Relaxed point defects in LiNbO3 (R3c)

Each is one defect in a periodic cell, named by the atoms that it adds and removes. Nearby atoms may have rearranged, and its site needn't be the most stable one. Unless it was free, the lattice is the bulk crystal's, which may come from another functional.

One interstitial H atom (HLi16Nb16O48, atomic moments summing to 0.9 μB), loosely relaxed in r2SCAN:
81
Lattice="-5.1377 -8.8987 0 -10.2753 0 0 -5.1377 -2.9662 -9.2567" pbc="T T T"
Nb -15.419 -11.86 -9.255
H -11.624 -9.875 -9.191
O -11.095 -10.305 -8.47
O -16.102 -10.326 -8.375
O -13.839 -8.802 -8.359
O -8.721 -8.778 -8.416
O -16.299 -7.594 -8.377
O -11.173 -7.587 -8.364
O -13.52 -5.876 -8.36
O -8.398 -5.882 -8.368
O -11.281 -4.331 -8.397
O -6.137 -4.344 -8.383
O -8.606 -3.154 -8.375
O -13.754 -3.112 -8.335
Li -18 -10.371 -7.652
Li -10.294 -5.915 -7.655
Li -15.412 -5.942 -7.611
Li -12.92 -10.426 -7.513
Nb -10.285 -8.858 -6.973
Nb -12.865 -4.44 -6.961
Nb -15.407 -8.894 -6.95
Nb -7.706 -4.453 -6.939
O -14.419 -10.266 -6.06
O -9.292 -10.26 -6.116
O -17.092 -9.073 -6.074
O -11.944 -9.085 -6.054
O -14.725 -7.362 -6.061
O -6.712 -5.818 -6.069
O -14.535 -4.637 -6.063
O -9.377 -4.63 -6.057
O -12.142 -2.903 -6.069
O -7.023 -2.906 -6.069
O -9.578 -7.364 -6.047
O -11.845 -5.781 -6.039
Li -10.271 -2.966 -5.355
Li -5.135 -2.961 -5.355
Li -12.842 -7.405 -5.327
Li -7.682 -7.423 -5.323
Nb -17.989 -10.397 -4.682
Nb -10.276 -5.963 -4.652
Nb -12.844 -10.369 -4.622
Nb -5.138 -5.93 -4.626
O -8.389 -8.854 -3.757
O -11.271 -7.314 -3.76
O -6.136 -7.298 -3.765
O -3.575 -2.854 -3.781
O -8.693 -2.847 -3.761
O -11.182 -1.673 -3.758
O -13.538 -8.84 -3.747
O -13.738 -6.116 -3.745
O -8.591 -6.093 -3.721
O -10.958 -4.42 -3.715
O -5.828 -4.403 -3.74
O -6.029 -1.664 -3.741
Li -15.431 -8.899 -3.073
Li -10.279 -8.905 -3.011
Li -12.867 -4.46 -3.025
Li -7.704 -4.423 -3.017
Nb -7.739 -7.445 -2.358
Nb -10.313 -3.013 -2.389
Nb -12.837 -7.418 -2.31
Nb -5.12 -2.954 -2.335
O -4.094 -4.313 -1.469
O -11.852 -8.794 -1.441
O -6.712 -8.776 -1.448
O -14.51 -7.591 -1.433
O -9.4 -7.607 -1.444
O -12.147 -5.883 -1.432
O -9.229 -4.327 -1.433
O -6.779 -3.191 -1.435
O -11.936 -3.132 -1.407
O -9.54 -1.452 -1.438
O -4.45 -1.426 -1.436
O -6.973 -5.984 -1.313
Li -5.006 -5.869 -0.802
Li -10.262 -5.934 -0.702
Li -7.636 -1.529 -0.709
Li -2.583 -1.47 -0.692
Nb -10.219 -0.171 -0.131
Nb -7.739 -4.454 -0.021
Nb -12.834 -4.436 -0.002

One interstitial H atom (HLi38Nb38O114, charge +1), loosely relaxed in r2SCAN:
191
Lattice="7.7065 10.3818 4.6284 12.8442 -1.4831 -4.6284 -5.1377 11.8649 -4.6284" pbc="T T T"
Li 5.065 11.817 -7.527
Nb 7.719 13.385 -6.951
Nb 5.131 8.887 -6.947
Nb 10.281 8.884 -6.946
O 11.171 4.237 -6.078
O 8.398 5.98 -6.077
O 6.133 7.531 -6.078
O 11.266 7.525 -6.076
O 3.462 8.716 -6.073
O 8.598 8.711 -6.087
O 0.691 10.443 -6.071
O 5.819 10.437 -6.087
O 10.957 10.433 -6.083
O 3.568 11.985 -6.085
O 8.684 11.974 -6.127
O 6.043 13.158 -6.083
O 11.159 13.169 -6.086
O 8.404 14.88 -6.066
O 11.274 16.428 -6.072
Li 7.705 10.378 -5.351
Li 5.139 5.927 -5.336
Li 10.279 5.926 -5.333
Li 2.574 10.384 -5.329
Li 12.844 10.378 -5.334
Li 5.152 14.824 -5.341
Li 10.284 14.829 -5.32
H 11.496 0.488 -4.562
Nb 10.258 2.98 -4.633
Nb 2.569 7.41 -4.635
Nb 7.711 7.415 -4.635
Nb 12.849 7.411 -4.63
Nb 0.003 11.865 -4.63
Nb 5.146 11.865 -4.629
Nb 10.27 11.86 -4.649
Nb 7.701 16.327 -4.623
Nb 12.844 16.3 -4.63
O 12.031 0.044 -3.86
O 9.295 1.593 -3.754
O 6.822 2.782 -3.764
O 11.943 2.775 -3.754
O 4.455 4.5 -3.76
O 9.583 4.506 -3.753
O 14.728 4.499 -3.755
O 1.569 6.048 -3.767
O 11.847 6.046 -3.769
O 6.716 6.051 -3.764
O -0.895 7.239 -3.756
O 4.245 7.231 -3.762
O 9.386 7.235 -3.759
O 14.524 7.228 -3.758
O 1.89 8.955 -3.761
O 7.021 8.954 -3.767
O 12.161 8.954 -3.763
O -1.005 10.503 -3.767
O 4.148 10.504 -3.759
O 9.275 10.5 -3.779
O 14.422 10.499 -3.759
O -3.486 11.709 -3.754
O 1.677 11.685 -3.755
O 6.821 11.689 -3.766
O 11.939 11.681 -3.766
O -0.683 13.406 -3.759
O 4.455 13.411 -3.768
O 9.59 13.403 -3.771
O 14.736 13.398 -3.758
O 11.855 14.942 -3.76
O 1.581 14.951 -3.759
O 6.712 14.952 -3.764
O 4.244 16.142 -3.761
O 9.383 16.134 -3.761
O 14.523 16.127 -3.755
O 7.019 17.861 -3.757
O 12.169 17.853 -3.764
O 9.282 19.397 -3.758
O 14.437 19.389 -3.765
O 11.954 20.574 -3.764
Li 2.564 4.445 -3.023
Li 7.699 4.453 -3.022
Li 12.836 4.457 -3.027
Li 0.005 8.902 -3.024
Li 5.137 8.896 -3.026
Li 10.274 8.902 -3.026
Li 15.405 8.887 -3.021
Li 2.574 13.343 -3.012
Li 7.708 13.347 -3.023
Li 12.843 13.337 -3.019
Li -2.58 13.358 -3.031
Li 5.149 17.8 -3.019
Li 10.274 17.788 -3.022
Li 15.419 17.773 -2.999
Nb 7.702 1.475 -2.332
Nb 0.003 5.936 -2.331
Nb 5.14 5.926 -2.328
Nb 10.283 5.939 -2.315
Nb 15.413 5.924 -2.317
Nb 2.569 10.378 -2.318
Nb 7.71 10.379 -2.325
Nb 12.843 10.377 -2.321
Nb -0.001 14.822 -2.315
Nb 5.141 14.826 -2.319
Nb 10.27 14.824 -2.32
Nb 15.417 14.825 -2.322
Nb 7.717 19.285 -2.317
O 1.017 4.582 -1.468
O 6.134 4.565 -1.452
O 11.277 4.565 -1.452
O 8.708 9.019 -1.455
O 13.528 11.919 -1.451
O 16.431 13.448 -1.46
O 6.13 13.462 -1.451
O 0.687 16.373 -1.451
O 10.958 16.368 -1.45
O 3.557 17.912 -1.455
O 6.034 19.095 -1.451
O 3.564 0.112 -1.446
O 6.035 1.304 -1.442
O 3.25 3.012 -1.443
O 8.395 3.026 -1.446
O 3.466 5.749 -1.437
O 13.737 5.746 -1.443
O 8.605 5.757 -1.441
O 0.681 7.471 -1.447
O 5.823 7.469 -1.449
O 10.973 7.474 -1.445
O 16.094 7.468 -1.444
O 3.563 9.011 -1.449
O 13.838 9.016 -1.444
O 0.889 10.197 -1.447
O 6.035 10.199 -1.449
O 11.168 10.201 -1.446
O 16.306 10.189 -1.449
O 3.258 11.918 -1.44
O 8.392 11.92 -1.449
O 0.994 13.468 -1.438
O 11.269 13.465 -1.444
O 3.466 14.649 -1.442
O 8.595 14.649 -1.446
O 13.747 14.647 -1.443
O 5.821 16.373 -1.444
O 8.701 17.916 -1.446
O 0.9 19.104 -1.445
O 18.71 11.816 -1.348
Li 0.136 3.011 -0.812
Li 5.135 2.964 -0.706
Li 2.567 7.413 -0.706
Li 7.713 7.422 -0.735
Li 12.85 7.417 -0.704
Li 17.955 7.408 -0.703
Li 5.146 11.858 -0.718
Li 10.273 11.861 -0.709
Li 15.415 11.855 -0.713
Li 2.567 16.301 -0.697
Li 7.708 16.312 -0.713
Li 5.199 20.73 -0.726
Nb 2.641 22.072 -0.127
Nb 7.724 4.411 -0.033
Nb 2.578 4.453 -0.01
Nb 5.139 8.882 -0.018
Nb 10.28 8.899 -0.006
Nb 15.414 8.892 -0.008
Nb 2.578 13.34 -0.001
Nb 7.707 13.343 -0.009
Nb 12.845 13.342 -0.01
Nb 5.142 17.799 -0.01
O 1.544 3.078 0.831
O 4.449 19.352 0.845
O 4.245 4.262 0.868
O 7.011 5.984 0.862
O 4.147 7.527 0.871
O 9.285 7.531 0.861
O 6.817 8.72 0.864
O 11.955 8.721 0.873
O 4.449 10.43 0.859
O 9.589 10.434 0.869
O 14.735 10.439 0.868
O 6.709 11.979 0.86
O 11.853 11.978 0.869
O 4.256 13.174 0.889
O 9.378 13.163 0.873
O 7.017 14.878 0.873
O 4.145 16.441 0.862
Li 7.704 10.385 1.538
Li 5.114 5.913 1.607
Li 12.845 10.377 1.609
Li 5.136 14.851 1.597
Nb 7.67 7.328 2.24
Nb 5.127 11.832 2.283
Nb 10.281 11.855 2.304
O 8.412 8.929 3.169
O 6.128 10.475 3.169
O 8.597 11.671 3.179

One interstitial H atom (HLi38Nb38O114, charge -1), loosely relaxed in r2SCAN:
191
Lattice="7.7065 10.3818 4.6284 12.8442 -1.4831 -4.6284 -5.1377 11.8649 -4.6284" pbc="T T T"
Nb 7.708 10.383 -9.066
H 7.711 10.381 -7.374
Nb 5.145 8.885 -6.979
Nb 10.284 8.915 -6.979
Nb 7.687 13.352 -6.979
O 11.165 4.29 -6.082
O 8.388 5.986 -6.072
O 6.14 7.537 -6.073
O 11.298 7.545 -6.092
O 3.453 8.695 -6.089
O 8.643 8.692 -6.053
O 0.701 10.435 -6.084
O 5.776 10.419 -6.057
O 10.955 10.45 -6.073
O 3.56 11.992 -6.073
O 8.702 12.04 -6.055
O 6.025 13.167 -6.071
O 11.174 13.173 -6.07
O 8.372 14.913 -6.091
O 11.256 16.427 -6.084
Li 7.706 10.389 -5.378
Li 5.141 5.934 -5.329
Li 10.279 5.954 -5.342
Li 2.583 10.371 -5.342
Li 12.842 10.388 -5.329
Li 5.134 14.831 -5.329
Li 10.257 14.828 -5.342
Nb 10.281 2.984 -4.638
Nb 2.578 7.419 -4.643
Nb 7.709 7.415 -4.636
Nb 12.836 7.424 -4.642
Nb 0.01 11.851 -4.638
Nb 5.133 11.863 -4.637
Nb 10.274 11.87 -4.637
Nb 7.703 16.306 -4.643
Nb 12.825 16.313 -4.638
O 12.108 0.237 -3.86
O -3.277 11.643 -3.864
O 14.293 19.268 -3.861
O 9.285 1.621 -3.764
O 6.816 2.794 -3.762
O 11.951 2.861 -3.756
O 4.454 4.512 -3.756
O 9.581 4.524 -3.766
O 14.734 4.516 -3.764
O 1.58 6.053 -3.762
O 6.718 6.051 -3.757
O 11.849 6.062 -3.76
O -0.888 7.229 -3.767
O 4.254 7.239 -3.761
O 9.386 7.243 -3.756
O 14.52 7.242 -3.763
O 1.894 8.954 -3.758
O 7.022 8.954 -3.757
O 12.155 8.963 -3.759
O -0.928 10.467 -3.755
O 4.149 10.497 -3.757
O 9.283 10.504 -3.761
O 14.417 10.5 -3.758
O 1.697 11.688 -3.769
O 6.813 11.687 -3.761
O 11.951 11.692 -3.757
O -0.67 13.396 -3.762
O 4.45 13.403 -3.755
O 9.585 13.406 -3.754
O 14.723 13.404 -3.76
O 1.581 14.949 -3.761
O 6.711 14.945 -3.761
O 11.842 14.935 -3.768
O 4.249 16.135 -3.759
O 9.376 16.131 -3.76
O 14.505 16.13 -3.764
O 12.099 17.819 -3.753
O 7.02 17.853 -3.76
O 9.273 19.402 -3.766
O -3.257 8.934 -3.743
Li 10.279 0.025 -3.033
Li 2.571 4.448 -3.015
Li 7.704 4.451 -3.016
Li 12.852 4.476 -3.012
Li 0.016 8.879 -3.012
Li 5.139 8.898 -3.012
Li 10.273 8.903 -3.013
Li 15.413 8.905 -3.015
Li -2.551 13.333 -3.034
Li 2.568 13.35 -3.016
Li 7.702 13.347 -3.013
Li 12.842 13.348 -3.016
Li 5.132 17.797 -3.015
Li 10.248 17.795 -3.012
Li 15.389 17.79 -3.032
Nb 7.709 1.49 -2.324
Nb 0.005 5.934 -2.321
Nb 5.14 5.936 -2.319
Nb 10.268 5.938 -2.321
Nb 15.409 5.94 -2.321
Nb 2.574 10.387 -2.321
Nb 7.705 10.384 -2.325
Nb 12.84 10.385 -2.318
Nb 0.002 14.827 -2.324
Nb 5.136 14.829 -2.318
Nb 10.274 14.826 -2.321
Nb 15.405 14.833 -2.324
Nb 7.702 19.277 -2.321
O 3.595 0.118 -1.464
O 8.395 3.031 -1.451
O 18.655 11.954 -1.463
O 0.996 13.463 -1.452
O 0.873 19.079 -1.461
O 6.039 1.311 -1.445
O 3.265 3.033 -1.446
O 0.994 4.567 -1.445
O 6.13 4.569 -1.446
O 11.258 4.578 -1.441
O 3.464 5.765 -1.446
O 8.594 5.763 -1.443
O 13.733 5.767 -1.446
O 0.695 7.474 -1.448
O 5.827 7.477 -1.439
O 10.952 7.479 -1.44
O 16.102 7.477 -1.445
O 3.57 9.026 -1.44
O 8.696 9.022 -1.441
O 13.829 9.018 -1.448
O 0.904 10.213 -1.439
O 6.033 10.21 -1.439
O 11.163 10.209 -1.437
O 16.293 10.213 -1.444
O 3.261 11.926 -1.445
O 8.393 11.92 -1.441
O 13.531 11.924 -1.446
O 6.131 13.465 -1.439
O 11.267 13.463 -1.445
O 16.399 13.476 -1.448
O 8.599 14.647 -1.438
O 3.46 14.658 -1.444
O 13.73 14.657 -1.449
O 0.683 16.364 -1.447
O 5.829 16.368 -1.448
O 10.961 16.361 -1.441
O 3.563 17.906 -1.446
O 8.694 17.912 -1.448
O 6.026 19.108 -1.443
Li -0.023 2.943 -0.7
Li 5.141 2.964 -0.702
Li 2.573 7.424 -0.7
Li 7.705 7.418 -0.686
Li 12.836 7.419 -0.7
Li 18.015 7.414 -0.703
Li 5.137 11.868 -0.685
Li 10.275 11.867 -0.686
Li 15.415 11.873 -0.703
Li 2.562 16.316 -0.702
Li 7.708 16.31 -0.7
Li 5.128 20.798 -0.704
Nb 2.572 4.45 -0.007
Nb 7.705 4.455 -0.001
Nb 5.145 8.905 0.004
Nb 10.266 8.904 0.004
Nb 15.41 8.903 -0.007
Nb 2.572 13.347 -0.001
Nb 7.706 13.339 0.004
Nb 12.84 13.347 -0.001
Nb 5.134 17.795 -0.007
O 1.598 3.095 0.883
O 4.253 4.273 0.863
O 7.022 5.988 0.865
O 4.149 7.541 0.869
O 9.276 7.542 0.882
O 6.816 8.73 0.891
O 11.946 8.722 0.868
O 17.072 8.736 0.882
O 4.462 10.444 0.884
O 9.583 10.437 0.893
O 14.723 10.446 0.866
O 6.721 11.98 0.892
O 11.854 11.987 0.863
O 4.243 13.172 0.863
O 9.382 13.162 0.882
O 7.024 14.884 0.871
O 4.142 16.427 0.863
Li 5.14 5.933 1.61
Li 12.842 10.387 1.61
Li 5.134 14.829 1.61
Li 7.705 10.383 1.71
Nb 7.706 7.433 2.338
Nb 5.15 11.857 2.339
Nb 10.26 11.86 2.338
O 8.365 8.927 3.248
O 6.116 10.542 3.249
O 8.64 11.682 3.25
